Relaxed structures: R-3m Ge4As2Te7(0001) on Fm-3m PbS(111)

2 cells of Ge4As2Te7(0001) on 2 of PbS(111), with [1-210] along [10-1]; the film is strained by +1.5% and +1.5% in the plane and −1.1% along its normal. The learned potential PET-MAD placed the film on the substrate, for up to three pairs of terminations. DFT then relaxed up to 6 Å on each side of the interface, with the rest of the substrate held and the rest of the film rigid, and the same atoms of each slab alone.

The strained slab of R-3m Ge4As2Te7(0001) alone (4 As, 8 Ge and 14 Te atoms), relaxed in r2SCAN+rVV10:
26
Lattice="4.2033 0 0 0 7.2804 0 0 0 33.6" pbc="T T F"
Te 4.176 2.401 6.548
Te 2.074 6.041 6.548
As 1.828 1.167 8.059
As 3.93 4.807 8.059
Te 2.094 3.622 9.898
Te 4.195 7.262 9.898
Ge 3.991 2.439 11.581
Ge 1.89 6.079 11.581
Te 2.089 1.179 13.344
Te 4.191 4.819 13.344
Ge 3.998 0.014 15.061
Ge 1.897 3.654 15.061
Te 0.001 2.388 16.786
Te 2.102 6.028 16.786
Ge 1.895 1.237 18.55
Ge 3.996 4.877 18.55
Te 2.083 3.604 20.231
Te 4.185 7.244 20.231
Ge 3.981 2.459 22.024
Ge 1.879 6.1 22.024
Te 2.049 1.191 23.655
Te 4.151 4.831 23.655
As 3.925 0.085 25.507
As 1.823 3.725 25.507
Te 4.142 2.412 27.014
Te 2.04 6.052 27.014
